Relaxed structures from a DFT study of Ag on Sn's site in SnO2 (P42/mnm)

They can include metastable forms and reference structures, such as a clean host or a free molecule. Learned potentials proposed many of the starting structures, and made any amorphous part.

A periodic cell (AgO80Sn39, charge -1, net moment 2 μB), relaxed in DD-r2SCAN (24.3% exact exchange):
120
Lattice="9.4416 -4.7208 -6.343 -4.7208 -9.4416 6.343 -9.4416 4.7208 -6.343" pbc="T T T"
O 0.937 -0.938 -11.028
O 1.456 -3.297 -9.506
O -1.453 -1.448 -9.502
Sn 0 0 -9.522
O -3.299 1.459 -9.505
O -3.801 -5.626 -7.935
O -0.917 -3.801 -7.929
O 3.798 -3.807 -7.923
Sn -2.366 -2.36 -7.93
Sn 2.358 -2.36 -7.929
O -3.814 -0.916 -7.926
O 0.917 -0.918 -7.922
O -5.649 0.918 -7.927
O -3.24 -7.962 -6.343
O -1.431 -6.154 -6.343
O 3.278 -6.165 -6.343
Sn -4.72 -4.729 -6.343
Sn -0.001 -4.719 -6.343
Sn 4.729 -4.722 -6.343
O -3.281 -3.278 -6.343
O 1.442 -3.278 -6.343
O 6.154 -3.269 -6.343
O -6.168 -1.441 -6.343
O -1.45 -1.443 -6.343
Sn -4.729 0.008 -6.343
Sn 0 0 -6.343
O -7.992 1.434 -6.343
O -3.281 1.446 -6.343
O 3.8 -8.523 -4.758
Sn -7.071 -7.091 -4.756
Sn -2.367 -7.089 -4.76
Sn 2.36 -7.081 -4.758
Sn 7.087 -7.073 -4.76
O -3.801 -5.626 -4.75
O 0.92 -5.638 -4.758
O -5.636 -3.798 -4.759
O -0.917 -3.801 -4.757
O 3.798 -3.807 -4.763
Sn -7.082 -2.36 -4.758
Sn -2.366 -2.36 -4.756
Sn 2.358 -2.36 -4.757
O -8.527 -0.922 -4.759
O -3.814 -0.916 -4.76
O 0.917 -0.918 -4.764
O -5.649 0.918 -4.759
Sn -7.092 2.371 -4.756
O -5.658 -8.503 -4.686
O -0.905 -8.523 -4.749
O 5.625 -5.639 -4.749
O -1.423 -10.9 -3.162
Sn 0.007 -9.449 -3.17
Sn 4.719 -9.439 -3.173
O -3.268 -7.993 -3.159
O 1.447 -7.999 -3.17
O 6.159 -7.997 -3.176
O -1.439 -6.165 -3.176
O 3.274 -6.162 -3.17
O -6.177 -6.144 -3.163
Sn -9.435 -4.728 -3.173
Sn -4.722 -4.718 -3.169
Sn 0.001 -4.723 -3.173
Sn 4.713 -4.713 -3.17
O -7.995 -3.279 -3.172
O -3.282 -3.276 -3.167
O 1.456 -3.297 -3.18
O -10.881 -1.444 -3.167
O -6.168 -1.442 -3.172
O -1.453 -1.448 -3.184
Sn -9.441 -0.002 -3.169
Sn -4.728 0.008 -3.173
Sn 0 0 -3.163
O -3.299 1.459 -3.181
O 0.937 -0.938 -1.657
Sn 2.371 -11.812 -1.586
O 0.928 -10.359 -1.584
O -5.639 -8.523 -1.579
O -0.908 -8.525 -1.583
O 3.806 -8.519 -1.584
Sn -7.08 -7.081 -1.586
Sn -2.355 -7.081 -1.587
Sn 2.36 -7.081 -1.585
O -8.52 -5.634 -1.58
O -3.805 -5.64 -1.585
O 0.914 -5.643 -1.584
O -10.346 -3.802 -1.594
O -5.642 -3.803 -1.584
O -0.921 -3.815 -1.592
Sn -11.808 -2.368 -1.582
Sn -7.082 -2.36 -1.585
Sn -2.355 -2.352 -1.582
Sn 2.349 -2.35 -1.586
O -8.521 -0.918 -1.584
O -3.817 -0.918 -1.594
O -1.44 -10.887 0
O 3.271 -10.875 0
Sn 0.007 -9.449 0
O -3.272 -7.998 0
O 1.446 -8 0
O -10.875 -6.172 0
O -6.164 -6.163 0
O -1.441 -6.163 0
Sn -9.45 -4.719 0
Sn -4.72 -4.722 0
Sn -0.001 -4.712 0
O -7.999 -3.276 0
O -3.291 -3.287 0
O -1.482 -1.479 0
Ag 0 0 0
O 0.927 -10.359 1.585
O -5.639 -8.523 1.579
O -0.908 -8.525 1.583
Sn -7.08 -7.081 1.586
Sn -2.355 -7.081 1.587
O -8.52 -5.634 1.58
O -3.805 -5.64 1.586
O -0.921 -3.815 1.592
O -1.423 -10.9 3.162
O -3.268 -7.993 3.159
O -6.177 -6.144 3.163
O -5.658 -8.503 4.686

A periodic cell (AgO80Sn39, charge +1), relaxed in r2SCAN:
120
Lattice="9.5192 -4.7596 -6.4013 -4.7596 -9.5192 6.4013 -9.5192 4.7596 -6.4013" pbc="T T T"
O 0.91 -0.904 -11.231
O 1.438 -3.281 -9.615
O -1.446 -1.454 -9.596
Sn 0 0 -9.592
O -3.275 1.438 -9.615
O -3.837 -5.689 -7.999
O -0.93 -3.848 -7.998
O 3.838 -3.833 -8.009
Sn -2.378 -2.383 -7.995
Sn 2.377 -2.381 -8.002
O -3.829 -0.926 -8.003
O 0.923 -0.924 -8.003
O -5.666 0.925 -8.005
O -3.339 -8.087 -6.401
O -1.485 -6.248 -6.401
O 3.302 -6.215 -6.401
Sn -4.759 -4.758 -6.401
Sn -0.005 -4.767 -6.401
Sn 4.754 -4.759 -6.401
O -3.304 -3.305 -6.401
O 1.453 -3.308 -6.401
O 6.208 -3.299 -6.401
O -6.214 -1.454 -6.401
O -1.451 -1.459 -6.401
Sn -4.749 -0.007 -6.401
Sn 0 0 -6.401
O -8.055 1.45 -6.401
O -3.298 1.456 -6.401
O -5.67 -8.615 -4.83
O -0.933 -8.597 -4.806
O 3.843 -8.594 -4.801
Sn -7.155 -7.125 -4.813
Sn -2.389 -7.147 -4.784
Sn 2.38 -7.139 -4.8
Sn 7.149 -7.132 -4.784
O -3.836 -5.689 -4.802
O 0.917 -5.685 -4.801
O 5.692 -5.681 -4.806
O -5.684 -3.84 -4.799
O -0.93 -3.848 -4.804
O 3.838 -3.832 -4.793
Sn -7.139 -2.38 -4.801
Sn -2.378 -2.383 -4.807
Sn 2.377 -2.381 -4.801
O -8.595 -0.92 -4.799
O -3.828 -0.926 -4.799
O 0.923 -0.924 -4.799
O -5.667 0.924 -4.797
Sn -7.123 2.365 -4.813
O -1.484 -10.958 -3.214
Sn -0.007 -9.509 -3.202
Sn 4.764 -9.517 -3.198
O -3.314 -8.065 -3.195
O 1.456 -8.063 -3.201
O 6.221 -8.06 -3.197
O -6.198 -6.238 -3.213
O -1.461 -6.219 -3.197
O 3.304 -6.215 -3.201
Sn -9.527 -4.75 -3.198
Sn -4.755 -4.757 -3.202
Sn -0.005 -4.762 -3.198
Sn 4.767 -4.769 -3.202
O -8.063 -3.304 -3.199
O -3.298 -3.3 -3.204
O 1.438 -3.281 -3.187
O -10.98 -1.459 -3.204
O -6.216 -1.456 -3.199
O -1.446 -1.454 -3.206
Sn -9.524 -0.002 -3.203
Sn -4.752 -0.01 -3.198
Sn 0 0 -3.21
O -3.276 1.439 -3.187
Sn 2.364 -11.884 -1.588
O 0.907 -10.443 -1.604
O -5.683 -8.595 -1.602
O -0.932 -8.594 -1.602
O 3.835 -8.599 -1.602
Sn -7.137 -7.138 -1.6
Sn -2.382 -7.136 -1.594
Sn 2.38 -7.139 -1.599
O -8.598 -5.687 -1.608
O -3.83 -5.671 -1.597
O 0.924 -5.68 -1.601
O -10.452 -3.838 -1.594
O -5.677 -3.834 -1.599
O -0.923 -3.831 -1.598
Sn -11.908 -2.387 -1.617
Sn -7.14 -2.38 -1.601
Sn -2.371 -2.372 -1.617
Sn 2.396 -2.394 -1.588
O -8.602 -0.925 -1.6
O -3.827 -0.922 -1.594
O 0.91 -0.904 -1.571
O -1.461 -10.975 0
O 3.296 -10.97 0.001
Sn -0.011 -9.512 0
O -3.309 -8.061 0.001
O 1.454 -8.065 0
O -10.968 -6.22 0
O -6.213 -6.211 0
O -1.456 -6.214 0.001
Sn -9.513 -4.761 0
Sn -4.755 -4.752 0.001
Sn -0.001 -4.761 0
O -8.062 -3.305 0
O -3.274 -3.271 0
O -1.421 -1.433 0
Ag 0 0 0
O 0.906 -10.444 1.605
O -5.683 -8.595 1.602
O -0.931 -8.594 1.602
Sn -7.137 -7.138 1.601
Sn -2.382 -7.136 1.595
O -8.598 -5.687 1.609
O -3.829 -5.671 1.598
O -0.923 -3.831 1.598
O -1.485 -10.957 3.214
O -3.314 -8.065 3.196
O -6.198 -6.238 3.214
O -5.67 -8.616 4.831

A periodic cell (AgO80Sn39, net moment 1 μB), relaxed in r2SCAN:
120
Lattice="9.5192 -4.7596 -6.4013 -4.7596 -9.5192 6.4013 -9.5192 4.7596 -6.4013" pbc="T T T"
O 0.961 -0.959 -11.11
O 1.471 -3.33 -9.585
O -1.46 -1.454 -9.586
Sn 0.015 -0.015 -9.594
O -3.286 1.447 -9.612
O -3.84 -5.687 -8.007
O -0.932 -3.847 -7.996
O 3.838 -3.843 -7.996
Sn -2.385 -2.384 -7.997
Sn 2.381 -2.389 -7.991
O -3.84 -0.925 -8.001
O 0.93 -0.931 -7.985
O -5.683 0.931 -8.005
O -3.331 -8.083 -6.402
O -1.482 -6.245 -6.401
O 3.305 -6.215 -6.401
Sn -4.763 -4.765 -6.404
Sn -0.011 -4.771 -6.399
Sn 4.764 -4.759 -6.399
O -3.308 -3.309 -6.402
O 1.452 -3.313 -6.392
O 6.21 -3.297 -6.406
O -6.218 -1.454 -6.403
O -1.458 -1.46 -6.402
Sn -4.76 0.003 -6.404
Sn 0 0 -6.401
O -8.057 1.451 -6.396
O -3.305 1.461 -6.41
O -5.665 -8.615 -4.8
O -0.932 -8.6 -4.799
O 3.848 -8.582 -4.809
Sn -2.397 -7.157 -4.789
Sn -7.134 -7.145 -4.817
Sn 2.379 -7.139 -4.802
Sn 7.157 -7.124 -4.789
O -3.835 -5.685 -4.803
O 0.917 -5.687 -4.8
O 5.688 -5.68 -4.8
O -5.681 -3.835 -4.801
O -0.934 -3.849 -4.804
O 3.833 -3.835 -4.796
Sn -7.138 -2.379 -4.801
Sn -2.385 -2.383 -4.806
Sn 2.372 -2.38 -4.794
O -8.599 -0.927 -4.799
O -3.837 -0.924 -4.803
O 0.919 -0.92 -4.799
O -5.685 0.916 -4.803
Sn -7.132 2.372 -4.789
O -1.434 -10.995 -3.183
Sn -0.001 -9.521 -3.2
Sn 4.76 -9.514 -3.205
O -3.311 -8.055 -3.184
O 1.457 -8.064 -3.202
O 6.218 -8.061 -3.203
O -6.201 -6.228 -3.212
O -1.459 -6.219 -3.202
O 3.3 -6.213 -3.201
Sn -9.519 -4.76 -3.201
Sn -4.754 -4.757 -3.203
Sn -0.006 -4.762 -3.198
Sn 4.759 -4.759 -3.2
O -8.06 -3.306 -3.2
O -3.301 -3.3 -3.199
O 1.441 -3.291 -3.188
O -10.978 -1.458 -3.198
O -6.216 -1.455 -3.199
O -1.449 -1.464 -3.217
Sn -9.52 -0.005 -3.196
Sn -4.759 0.002 -3.201
O -3.326 1.476 -3.218
Sn 2.372 -11.891 -1.612
O 0.925 -10.435 -1.598
O -5.679 -8.598 -1.602
O -0.922 -8.595 -1.597
O 3.839 -8.592 -1.602
Sn -7.132 -7.139 -1.606
Sn -2.375 -7.136 -1.595
Sn 2.378 -7.14 -1.6
O -8.593 -5.684 -1.605
O -3.825 -5.67 -1.597
O 0.921 -5.684 -1.6
O -10.448 -3.839 -1.601
O -5.677 -3.832 -1.601
O -0.924 -3.834 -1.598
Sn -11.917 -2.395 -1.612
Sn -7.139 -2.38 -1.599
Sn -2.363 -2.362 -1.612
Sn 2.374 -2.374 -1.584
O -8.607 -0.937 -1.592
O -3.828 -0.919 -1.602
O 0.906 -0.904 -1.601
O -1.455 -10.98 0.009
O 3.297 -10.97 -0.005
Sn 0 -9.522 0.003
O -3.302 -8.059 0.001
O 1.458 -8.065 0.002
O -10.97 -6.222 0.005
O -6.211 -6.206 -0.009
O -1.451 -6.21 0.001
Sn -9.523 -4.76 -0.002
Sn 0.004 -4.754 0.003
Sn -4.749 -4.748 -0.002
O -8.064 -3.304 0
O -3.277 -3.274 0
O -1.429 -1.435 0.001
Ag 0 0 0
O 0.923 -10.45 1.605
O -5.69 -8.588 1.584
O -0.919 -8.594 1.6
Sn -7.141 -7.13 1.59
Sn -2.375 -7.135 1.596
O -8.597 -5.676 1.595
O -3.828 -5.672 1.595
O -0.919 -3.832 1.606
O -1.473 -10.966 3.211
Sn -4.775 -9.504 3.193
O -3.3 -8.065 3.185
O -6.23 -6.189 3.184
O -5.721 -8.56 4.709

A periodic cell (AgO80Sn39, charge -1, net moment 2 μB), relaxed in r2SCAN:
120
Lattice="9.5192 -4.7596 -6.4013 -4.7596 -9.5192 6.4013 -9.5192 4.7596 -6.4013" pbc="T T T"
O 0.945 -0.946 -11.123
O 1.471 -3.325 -9.592
O -1.467 -1.461 -9.589
Sn 0 0 -9.608
O -3.327 1.473 -9.591
O -3.833 -5.671 -8.008
O -0.923 -3.833 -8.002
O 3.831 -3.839 -7.995
Sn -2.386 -2.38 -8.003
Sn 2.379 -2.379 -8.001
O -3.846 -0.923 -7.999
O 0.924 -0.925 -7.994
O -5.695 0.924 -8
O -3.263 -8.024 -6.401
O -1.443 -6.204 -6.401
O 3.304 -6.216 -6.401
Sn -4.759 -4.768 -6.401
Sn -0.001 -4.757 -6.401
Sn 4.768 -4.761 -6.401
O -3.307 -3.305 -6.401
O 1.456 -3.304 -6.401
O 6.206 -3.295 -6.401
O -6.219 -1.454 -6.401
O -1.463 -1.456 -6.401
Sn -4.768 0.007 -6.401
Sn 0 0 -6.401
O -8.057 1.447 -6.401
O -3.308 1.458 -6.401
O -0.911 -8.594 -4.792
O 3.832 -8.594 -4.802
Sn -7.129 -7.149 -4.8
Sn -2.385 -7.146 -4.803
Sn 2.379 -7.139 -4.802
Sn 7.144 -7.132 -4.803
O -3.833 -5.671 -4.794
O 0.927 -5.684 -4.802
O 5.67 -5.685 -4.792
O -5.682 -3.83 -4.803
O -0.923 -3.833 -4.801
O 3.831 -3.839 -4.807
Sn -7.14 -2.379 -4.801
Sn -2.386 -2.38 -4.8
Sn 2.379 -2.379 -4.801
O -8.598 -0.929 -4.803
O -3.846 -0.923 -4.803
O 0.924 -0.925 -4.809
O -5.695 0.924 -4.803
Sn -7.15 2.39 -4.8
O -5.705 -8.572 -4.722
O -1.433 -10.992 -3.19
Sn 0.007 -9.526 -3.199
Sn 4.758 -9.517 -3.203
O -3.294 -8.057 -3.188
O 1.459 -8.064 -3.2
O 6.21 -8.062 -3.205
O -6.231 -6.193 -3.191
O -1.451 -6.216 -3.205
O 3.3 -6.214 -3.2
Sn -9.512 -4.767 -3.202
Sn -4.762 -4.757 -3.198
Sn 0.001 -4.761 -3.203
Sn 4.752 -4.752 -3.199
O -8.06 -3.304 -3.201
O -3.309 -3.302 -3.196
O 1.471 -3.325 -3.21
O -10.971 -1.457 -3.196
O -6.219 -1.455 -3.201
O -1.467 -1.462 -3.213
Sn -9.518 -0.002 -3.199
Sn -4.768 0.008 -3.202
Sn 0 0 -3.195
O -3.327 1.473 -3.211
O 0.945 -0.947 -1.679
Sn 2.39 -11.909 -1.601
O 0.935 -10.443 -1.598
O -5.684 -8.594 -1.592
O -0.914 -8.596 -1.598
O 3.837 -8.59 -1.598
Sn -7.139 -7.14 -1.6
Sn -2.374 -7.139 -1.601
Sn 2.379 -7.139 -1.6
O -8.591 -5.68 -1.594
O -3.837 -5.686 -1.6
O 0.922 -5.688 -1.598
O -10.43 -3.834 -1.609
O -5.688 -3.835 -1.599
O -0.927 -3.847 -1.607
Sn -11.904 -2.386 -1.598
Sn -7.14 -2.379 -1.599
Sn -2.375 -2.372 -1.598
Sn 2.369 -2.37 -1.601
O -8.592 -0.924 -1.599
O -3.849 -0.925 -1.609
O -1.452 -10.977 0
O 3.297 -10.966 0
Sn 0.007 -9.526 0
O -3.298 -8.062 0
O 1.459 -8.065 0
O -10.966 -6.224 0
O -6.216 -6.214 0
O -1.453 -6.214 0
Sn -9.528 -4.757 0
Sn -4.76 -4.762 0
Sn -0.001 -4.75 0
O -8.065 -3.302 0
O -3.318 -3.314 0
O -1.497 -1.494 0
Ag 0 0 0
O 0.935 -10.443 1.599
O -5.684 -8.594 1.593
O -0.914 -8.596 1.598
Sn -7.139 -7.14 1.6
Sn -2.374 -7.139 1.601
O -8.591 -5.68 1.594
O -3.837 -5.686 1.601
O -0.927 -3.847 1.607
O -1.433 -10.991 3.19
O -3.294 -8.057 3.188
O -6.231 -6.193 3.191
O -5.706 -8.572 4.722
